Relaxed structures: P63/m PrBr3(10-10) on R-3m TlSbTe2(01-12)

1 cell of PrBr3(10-10) on 1 of TlSbTe2(01-12), with [0001] along [2-1-10]; the film is strained by +3.0% and +0.2% in the plane and −1.2% along its normal. The learned potential PET-MAD placed the film on the substrate, for up to three pairs of terminations. DFT then relaxed up to 6 Å on each side of the interface, with the rest of the substrate held and the rest of the film rigid, and the same atoms of each slab alone.

The interface (18 Br, 6 Pr, 7 Sb, 14 Te and 7 Tl atoms), relaxed in r2SCAN+rVV10:
52
Lattice="4.4486 0 0 0 8.1693 0 0 0 60.48" pbc="T T F"
Te 0.003 6.132 7.327
Tl 4.447 0.828 8.937
Sb 2.237 5.195 9.035
Te 2.223 7.42 10.872
Te 0.003 3.737 10.958
Tl 2.229 2.134 12.748
Sb 0.002 6.05 12.752
Te 2.224 4.973 14.525
Te 0 0.465 14.666
Tl 0 3.324 16.424
Sb 2.224 7.409 16.424
Te 0 6.184 18.183
Te 2.224 1.676 18.323
Sb 0 0.451 20.081
Tl 2.224 4.536 20.081
Te 2.224 7.395 21.84
Te 0 2.887 21.98
Sb 2.224 1.662 23.738
Tl 0 5.747 23.738
Te 0 0.437 25.497
Te 2.224 4.098 25.637
Sb 0 2.967 27.401
Tl 2.222 6.954 27.393
Te 4.446 5.349 29.174
Te 2.223 1.633 29.279
Sb 2.22 3.936 31.002
Tl 4.448 8.07 31.382
Te 4.444 2.917 32.658
Br 2.219 6.083 33.648
Br 2.219 2.774 35.351
Pr 4.443 4.888 35.461
Br 4.443 8.105 35.776
Br 2.219 5.786 37.368
Pr 2.218 0.812 37.751
Br 4.442 2.938 38.014
Br 4.443 7.689 39.424
Br 2.216 2.065 40.613
Br 2.22 6.806 42.037
Pr 4.441 0.777 42.302
Br 4.445 4.002 42.614
Br 2.217 1.665 44.207
Pr 2.219 4.889 44.523
Br 4.441 7.033 44.788
Br 4.443 3.604 46.211
Br 2.216 6.149 47.4
Br 2.221 2.785 48.874
Pr 4.441 4.906 49.128
Br 4.443 8.114 49.366
Br 2.218 5.815 51.059
Pr 2.22 0.794 51.318
Br 4.442 2.986 51.654
Br 4.446 8.032 53.122

The slab of R-3m TlSbTe2(01-12) alone (7 Sb, 14 Te and 7 Tl atoms), relaxed in r2SCAN+rVV10:
28
Lattice="4.4486 0 0 0 8.1693 0 0 0 40.32" pbc="T T F"
Te 0.003 6.132 7.408
Tl 4.447 0.828 9.018
Sb 2.237 5.195 9.117
Te 0.003 3.737 11.039
Te 2.223 7.42 10.953
Tl 2.229 2.134 12.829
Sb 0.002 6.05 12.833
Te 2.224 4.973 14.606
Te 0 0.465 14.747
Tl 0 3.324 16.505
Sb 2.224 7.409 16.505
Te 0 6.184 18.264
Te 2.224 1.676 18.404
Sb 0 0.451 20.162
Tl 2.224 4.536 20.162
Te 2.224 7.395 21.921
Te 0 2.887 22.061
Sb 2.224 1.662 23.82
Tl 0 5.747 23.82
Te 0 0.437 25.578
Te 2.224 4.098 25.718
Sb 0.001 3.029 27.482
Tl 2.222 6.937 27.505
Te 2.224 1.646 29.334
Te 4.447 5.298 29.323
Sb 2.219 3.841 31.201
Tl 0.001 0.114 31.312
Te 4.446 2.889 32.906

The strained slab of P63/m PrBr3(10-10) alone (18 Br and 6 Pr atoms), relaxed in r2SCAN+rVV10:
24
Lattice="4.4486 0 0 0 8.1693 0 0 0 33.6" pbc="T T F"
Br 2.215 5.827 7.15
Br 2.215 2.717 8.59
Pr 4.439 4.911 8.959
Br 4.439 8.045 9.172
Br 2.215 5.757 10.884
Pr 2.215 0.795 11.091
Br 4.439 2.912 11.349
Br 4.44 7.726 12.809
Br 2.213 2.103 13.998
Br 2.216 6.844 15.422
Pr 4.438 0.815 15.688
Br 4.442 4.04 16
Br 2.214 1.703 17.593
Pr 2.216 4.927 17.909
Br 4.438 7.071 18.173
Br 4.44 3.642 19.596
Br 2.213 6.187 20.785
Br 2.217 2.823 22.26
Pr 4.437 4.944 22.514
Br 4.439 8.152 22.752
Br 2.215 5.853 24.445
Pr 2.217 0.832 24.703
Br 4.439 3.024 25.04
Br 4.442 8.07 26.508
